Relaxed structures from a DFT study of HCOO adsorbed on Mo(110) precovered with 10.7 O per nm²

They can include metastable forms and reference structures, such as a clean host or a free molecule. Learned potentials proposed many of the starting structures, and made any amorphous part.

A slab (CHMo64O14), relaxed in rev-vdW-DF2 with the first 32 atoms held:
80
Lattice="10.9074 0 0 -3.6358 10.2836 0 0 0 22.5" pbc="T T F"
Mo 0 0 6
Mo 2.727 0 6
Mo 5.454 0 6
Mo 8.181 0 6
Mo -0.909 2.571 6
Mo 1.818 2.571 6
Mo 4.545 2.571 6
Mo 7.272 2.571 6
Mo -1.818 5.142 6
Mo 0.909 5.142 6
Mo 3.636 5.142 6
Mo 6.363 5.142 6
Mo -2.727 7.713 6
Mo 0 7.713 6
Mo 2.727 7.713 6
Mo 5.454 7.713 6
Mo 0.909 1.285 8.226
Mo 3.636 1.285 8.226
Mo 6.363 1.285 8.226
Mo 9.089 1.285 8.226
Mo 0 3.856 8.226
Mo 2.727 3.856 8.226
Mo 5.454 3.856 8.226
Mo 8.181 3.856 8.226
Mo -0.909 6.427 8.226
Mo 1.818 6.427 8.226
Mo 4.545 6.427 8.226
Mo 7.272 6.427 8.226
Mo -1.818 8.998 8.226
Mo 0.909 8.998 8.226
Mo 3.636 8.998 8.226
Mo 6.363 8.998 8.226
Mo 2.737 -0.001 10.439
Mo 1.828 2.541 10.449
Mo 10.882 0.052 10.521
Mo 4.574 2.497 10.463
Mo 7.304 2.553 10.47
Mo 9.973 2.629 10.474
Mo 0.896 5.134 10.453
Mo 3.65 5.062 10.451
Mo 6.383 5.1 10.458
Mo -1.824 5.195 10.462
Mo 2.737 7.637 10.458
Mo -2.726 7.744 10.488
Mo 0 7.712 10.456
Mo 5.495 7.688 10.511
Mo 1.842 10.223 10.463
Mo 4.56 10.257 10.469
Mo 0.94 1.405 12.593
Mo 0.022 3.918 12.586
Mo 6.475 0.916 12.671
Mo 3.694 1.224 12.736
Mo 5.609 3.51 12.657
Mo 2.82 3.797 12.673
Mo 8.153 4.216 12.689
Mo 4.684 6.04 12.685
Mo 1.914 6.352 12.656
Mo 3.725 8.623 12.669
Mo 0.993 8.918 12.719
Mo -1.73 9.098 12.652
Mo 9.012 1.641 12.788
Mo -0.815 6.504 12.78
Mo 7.177 6.863 12.806
Mo 6.198 9.425 12.861
O 7.241 2.603 13.679
O 6.436 5.198 13.693
O 5.298 7.679 13.739
O 4.53 10.244 13.742
O 5.031 0.25 13.921
O 2.161 0.462 13.862
O 4.097 2.85 13.903
O -1.243 4.921 13.894
O 3.181 5.386 13.884
O 2.278 7.908 13.911
O -0.481 8.084 13.913
O 7.663 8.498 13.851
O 0.72 2.807 14.408
O 9.599 1.984 14.917
C -0.221 2.486 15.25
H -0.006 2.672 16.315

A slab (CHMo64O14), relaxed in rev-vdW-DF2 with the first 32 atoms held:
80
Lattice="10.9074 0 0 -3.6358 10.2836 0 0 0 22.5" pbc="T T F"
Mo 0 0 6
Mo 2.727 0 6
Mo 5.454 0 6
Mo 8.181 0 6
Mo -0.909 2.571 6
Mo 1.818 2.571 6
Mo 4.545 2.571 6
Mo 7.272 2.571 6
Mo -1.818 5.142 6
Mo 0.909 5.142 6
Mo 3.636 5.142 6
Mo 6.363 5.142 6
Mo -2.727 7.713 6
Mo 0 7.713 6
Mo 2.727 7.713 6
Mo 5.454 7.713 6
Mo 0.909 1.285 8.226
Mo 3.636 1.285 8.226
Mo 6.363 1.285 8.226
Mo 9.089 1.285 8.226
Mo 0 3.856 8.226
Mo 2.727 3.856 8.226
Mo 5.454 3.856 8.226
Mo 8.181 3.856 8.226
Mo -0.909 6.427 8.226
Mo 1.818 6.427 8.226
Mo 4.545 6.427 8.226
Mo 7.272 6.427 8.226
Mo -1.818 8.998 8.226
Mo 0.909 8.998 8.226
Mo 3.636 8.998 8.226
Mo 6.363 8.998 8.226
Mo 6.386 5.129 10.447
Mo 1.838 10.265 10.431
Mo 4.566 10.275 10.419
Mo 1.855 2.544 10.49
Mo 4.585 2.547 10.482
Mo -0.904 2.561 10.486
Mo 7.273 2.568 10.462
Mo -1.8 5.137 10.477
Mo 0.938 5.119 10.487
Mo 3.688 5.11 10.481
Mo -2.719 7.709 10.478
Mo 0.028 7.694 10.478
Mo 2.768 7.695 10.488
Mo 5.472 7.709 10.452
Mo -3.627 10.277 10.471
Mo -0.897 10.266 10.458
Mo 6.475 1.157 12.619
Mo 7.367 6.473 12.644
Mo 0.944 8.869 12.642
Mo 3.749 1.107 12.714
Mo 1.01 1.229 12.714
Mo 9.14 1.346 12.653
Mo 2.858 3.728 12.731
Mo 0.123 3.821 12.73
Mo 8.24 3.931 12.703
Mo 1.928 6.264 12.728
Mo 4.727 6.324 12.708
Mo -0.795 6.388 12.735
Mo -1.755 8.956 12.718
Mo 3.621 8.967 12.666
Mo 6.352 9.039 12.737
Mo 5.585 3.831 12.763
O 2.283 7.986 13.833
O 4.955 8.006 13.84
O 2.336 0.306 13.912
O 10.403 0.407 13.874
O 4.253 2.717 13.854
O 1.436 2.873 13.903
O 9.532 2.946 13.867
O 0.502 5.448 13.937
O 3.33 5.369 13.882
O 8.639 5.547 13.883
O -0.417 8.037 13.899
O 7.692 8.064 13.875
O 6.706 3.634 14.581
O 6.674 1.391 14.758
C 6.77 2.538 15.261
H 6.947 2.636 16.343

A slab (CHMo64O14), relaxed in rev-vdW-DF2 with the first 32 atoms held:
80
Lattice="10.9074 0 0 -3.6358 10.2836 0 0 0 22.5" pbc="T T F"
Mo 0 0 6
Mo 2.727 0 6
Mo 5.454 0 6
Mo 8.181 0 6
Mo -0.909 2.571 6
Mo 1.818 2.571 6
Mo 4.545 2.571 6
Mo 7.272 2.571 6
Mo -1.818 5.142 6
Mo 0.909 5.142 6
Mo 3.636 5.142 6
Mo 6.363 5.142 6
Mo -2.727 7.713 6
Mo 0 7.713 6
Mo 2.727 7.713 6
Mo 5.454 7.713 6
Mo 0.909 1.285 8.226
Mo 3.636 1.285 8.226
Mo 6.363 1.285 8.226
Mo 9.089 1.285 8.226
Mo 0 3.856 8.226
Mo 2.727 3.856 8.226
Mo 5.454 3.856 8.226
Mo 8.181 3.856 8.226
Mo -0.909 6.427 8.226
Mo 1.818 6.427 8.226
Mo 4.545 6.427 8.226
Mo 7.272 6.427 8.226
Mo -1.818 8.998 8.226
Mo 0.909 8.998 8.226
Mo 3.636 8.998 8.226
Mo 6.363 8.998 8.226
Mo -0.003 0.04 10.444
Mo 3.633 5.133 10.422
Mo 6.325 5.166 10.448
Mo 2.724 7.721 10.448
Mo 2.726 0.002 10.471
Mo 8.159 0.022 10.474
Mo 4.537 2.543 10.451
Mo 1.802 2.592 10.458
Mo 7.217 2.605 10.47
Mo 9.956 2.619 10.488
Mo 0.891 5.168 10.484
Mo 9.032 5.19 10.493
Mo -0.015 7.734 10.466
Mo 5.452 7.726 10.497
Mo 8.148 7.746 10.51
Mo 1.815 10.275 10.481
Mo 9.008 1.498 12.632
Mo 2.605 3.803 12.635
Mo 4.506 6.288 12.559
Mo 3.541 1.265 12.708
Mo 0.819 1.378 12.711
Mo 5.232 3.735 12.676
Mo -0.158 3.945 12.736
Mo 7.97 4.096 12.712
Mo 1.774 6.36 12.652
Mo -1.004 6.52 12.72
Mo 3.622 8.934 12.666
Mo 0.896 8.966 12.749
Mo -1.857 9.146 12.722
Mo 6.293 9.238 12.715
Mo 6.335 1.233 12.752
Mo 7.237 6.724 12.854
O 6.212 5.193 13.701
O 7.676 2.35 13.836
O 4.958 2.195 13.91
O -0.527 2.302 13.894
O 2.248 2.254 13.888
O 1.36 4.769 13.859
O -1.484 4.884 13.908
O 0.51 7.3 13.873
O -0.41 9.928 13.934
O 2.359 9.875 13.903
O -3.186 10.102 13.912
O -2.224 7.514 13.951
O 3.988 7.546 14.262
O 6.263 7.954 14.394
C 5.007 8.371 14.595
H 4.842 8.998 15.481

A slab (CHMo64O14), relaxed in rev-vdW-DF2 with the first 32 atoms held:
80
Lattice="10.9074 0 0 -3.6358 10.2836 0 0 0 22.5" pbc="T T F"
Mo 0 0 6
Mo 2.727 0 6
Mo 5.454 0 6
Mo 8.181 0 6
Mo -0.909 2.571 6
Mo 1.818 2.571 6
Mo 4.545 2.571 6
Mo 7.272 2.571 6
Mo -1.818 5.142 6
Mo 0.909 5.142 6
Mo 3.636 5.142 6
Mo 6.363 5.142 6
Mo -2.727 7.713 6
Mo 0 7.713 6
Mo 2.727 7.713 6
Mo 5.454 7.713 6
Mo 0.909 1.285 8.226
Mo 3.636 1.285 8.226
Mo 6.363 1.285 8.226
Mo 9.089 1.285 8.226
Mo 0 3.856 8.226
Mo 2.727 3.856 8.226
Mo 5.454 3.856 8.226
Mo 8.181 3.856 8.226
Mo -0.909 6.427 8.226
Mo 1.818 6.427 8.226
Mo 4.545 6.427 8.226
Mo 7.272 6.427 8.226
Mo -1.818 8.998 8.226
Mo 0.909 8.998 8.226
Mo 3.636 8.998 8.226
Mo 6.363 8.998 8.226
Mo 1.821 2.544 10.428
Mo 5.472 7.721 10.444
Mo 8.19 0.008 10.482
Mo -0.908 2.568 10.482
Mo 4.558 2.554 10.467
Mo 7.277 2.568 10.475
Mo -1.793 5.125 10.453
Mo 0.957 5.106 10.462
Mo 3.656 5.12 10.469
Mo 6.373 5.122 10.461
Mo -2.695 7.696 10.483
Mo 0.059 7.67 10.484
Mo 2.769 7.676 10.506
Mo -3.621 10.271 10.464
Mo -0.885 10.261 10.479
Mo 1.847 10.264 10.469
Mo 3.664 1.124 12.643
Mo 0.02 3.73 12.641
Mo 7.433 6.451 12.639
Mo 0.96 1.176 12.708
Mo 9.142 1.241 12.725
Mo 6.359 1.299 12.748
Mo 2.743 3.71 12.679
Mo 5.457 3.889 12.666
Mo 8.184 3.873 12.742
Mo -0.666 6.313 12.718
Mo 4.781 6.525 12.65
Mo -1.673 8.906 12.727
Mo 1.051 8.905 12.723
Mo 3.776 9.016 12.728
Mo 6.49 8.998 12.725
Mo 1.966 6.314 12.757
O 8.73 5.518 13.847
O 2.29 0.271 13.897
O 4.973 0.31 13.895
O 10.462 0.319 13.929
O 7.704 0.363 13.912
O 1.33 2.831 13.863
O 9.527 2.918 13.876
O 6.742 2.956 13.888
O -0.334 7.939 13.899
O 2.385 7.932 13.872
O 7.802 8.018 13.884
O 5.094 8.067 13.92
O 2.768 5.087 14.303
O 5.081 5.174 14.339
C 3.95 4.487 14.583
H 3.952 3.853 15.478

A slab (CHMo64O14), relaxed in rev-vdW-DF2 with the first 32 atoms held:
80
Lattice="10.9074 0 0 -3.6358 10.2836 0 0 0 22.5" pbc="T T F"
Mo 0 0 6
Mo 2.727 0 6
Mo 5.454 0 6
Mo 8.181 0 6
Mo -0.909 2.571 6
Mo 1.818 2.571 6
Mo 4.545 2.571 6
Mo 7.272 2.571 6
Mo -1.818 5.142 6
Mo 0.909 5.142 6
Mo 3.636 5.142 6
Mo 6.363 5.142 6
Mo -2.727 7.713 6
Mo 0 7.713 6
Mo 2.727 7.713 6
Mo 5.454 7.713 6
Mo 0.909 1.285 8.226
Mo 3.636 1.285 8.226
Mo 6.363 1.285 8.226
Mo 9.089 1.285 8.226
Mo 0 3.856 8.226
Mo 2.727 3.856 8.226
Mo 5.454 3.856 8.226
Mo 8.181 3.856 8.226
Mo -0.909 6.427 8.226
Mo 1.818 6.427 8.226
Mo 4.545 6.427 8.226
Mo 7.272 6.427 8.226
Mo -1.818 8.998 8.226
Mo 0.909 8.998 8.226
Mo 3.636 8.998 8.226
Mo 6.363 8.998 8.226
Mo 9.974 2.545 10.433
Mo 1.791 2.577 10.449
Mo 0.966 5.103 10.45
Mo -2.656 7.733 10.434
Mo 1.828 10.268 10.449
Mo 0.01 0.003 10.456
Mo 2.746 0.003 10.457
Mo 4.494 2.58 10.526
Mo 7.244 2.586 10.529
Mo -1.778 5.11 10.476
Mo 3.681 5.127 10.46
Mo 6.409 5.13 10.486
Mo 0.074 7.679 10.482
Mo 2.786 7.7 10.472
Mo 5.52 7.727 10.456
Mo 4.536 10.279 10.463
Mo 3.539 1.183 12.591
Mo -0.606 6.294 12.646
Mo 0.859 1.177 12.655
Mo 6.283 1.203 12.692
Mo 9.04 1.171 12.671
Mo -0.257 3.647 12.659
Mo 2.215 6.409 12.652
Mo 4.923 6.486 12.661
Mo 7.641 6.518 12.664
Mo -1.683 8.891 12.66
Mo 0.993 8.939 12.741
Mo 3.753 8.957 12.736
Mo 6.473 8.978 12.719
Mo 2.368 3.765 12.803
Mo 5.069 3.854 12.849
Mo 7.81 3.949 12.907
O 0.806 5.126 13.662
O 3.7 5.128 13.707
O 6.448 5.279 13.734
O 9.217 2.915 13.837
O 4.839 0.334 13.866
O 7.621 0.335 13.905
O 10.419 0.358 13.907
O 6.364 2.818 13.897
O -0.394 7.923 13.852
O 2.358 8.005 13.906
O 5.111 8.048 13.934
O 7.857 8.07 13.909
O 2.224 0.958 14.442
O 2.345 3.144 14.95
C 2.251 1.949 15.283
H 2.19 1.681 16.351

A slab (Mo64O12), relaxed in rev-vdW-DF2 with the first 32 atoms held:
76
Lattice="10.9074 0 0 -3.6358 10.2836 0 0 0 22.5" pbc="T T F"
Mo 0 0 6
Mo 2.727 0 6
Mo 5.454 0 6
Mo 8.181 0 6
Mo -0.909 2.571 6
Mo 1.818 2.571 6
Mo 4.545 2.571 6
Mo 7.272 2.571 6
Mo -1.818 5.142 6
Mo 0.909 5.142 6
Mo 3.636 5.142 6
Mo 6.363 5.142 6
Mo -2.727 7.713 6
Mo 0 7.713 6
Mo 2.727 7.713 6
Mo 5.454 7.713 6
Mo 0.909 1.285 8.226
Mo 3.636 1.285 8.226
Mo 6.363 1.285 8.226
Mo 9.089 1.285 8.226
Mo 0 3.856 8.226
Mo 2.727 3.856 8.226
Mo 5.454 3.856 8.226
Mo 8.181 3.856 8.226
Mo -0.909 6.427 8.226
Mo 1.818 6.427 8.226
Mo 4.545 6.427 8.226
Mo 7.272 6.427 8.226
Mo -1.818 8.998 8.226
Mo 0.909 8.998 8.226
Mo 3.636 8.998 8.226
Mo 6.363 8.998 8.226
Mo 7.278 2.555 10.435
Mo 6.378 5.146 10.425
Mo 4.574 10.267 10.421
Mo 5.47 0.005 10.459
Mo -0.899 2.548 10.487
Mo 1.854 2.541 10.488
Mo 4.566 2.569 10.472
Mo -1.801 5.12 10.487
Mo 0.949 5.111 10.496
Mo 3.678 5.13 10.473
Mo -2.722 7.706 10.483
Mo 0.024 7.69 10.487
Mo 2.765 7.699 10.496
Mo 5.466 7.713 10.46
Mo -3.632 10.272 10.47
Mo -0.905 10.277 10.468
Mo 6.45 1.208 12.574
Mo 5.603 3.81 12.634
Mo 0.92 8.882 12.639
Mo 0.991 1.226 12.711
Mo 9.088 1.351 12.674
Mo 2.826 3.75 12.746
Mo 0.133 3.814 12.736
Mo 8.219 3.936 12.662
Mo 1.924 6.263 12.746
Mo 4.707 6.335 12.716
Mo -0.804 6.384 12.742
Mo 7.337 6.453 12.652
Mo -1.79 8.927 12.723
Mo 3.608 8.978 12.679
Mo 6.329 9.042 12.748
Mo 3.709 1.075 12.791
O 5.018 2.247 13.784
O 9.514 2.978 13.848
O 2.25 7.982 13.834
O 2.309 0.286 13.93
O 10.378 0.415 13.877
O 1.456 2.858 13.918
O 3.346 5.329 13.896
O 0.49 5.447 13.946
O 8.61 5.517 13.88
O -0.439 8.037 13.903
O 4.941 8.013 13.855
O 7.666 8.046 13.884
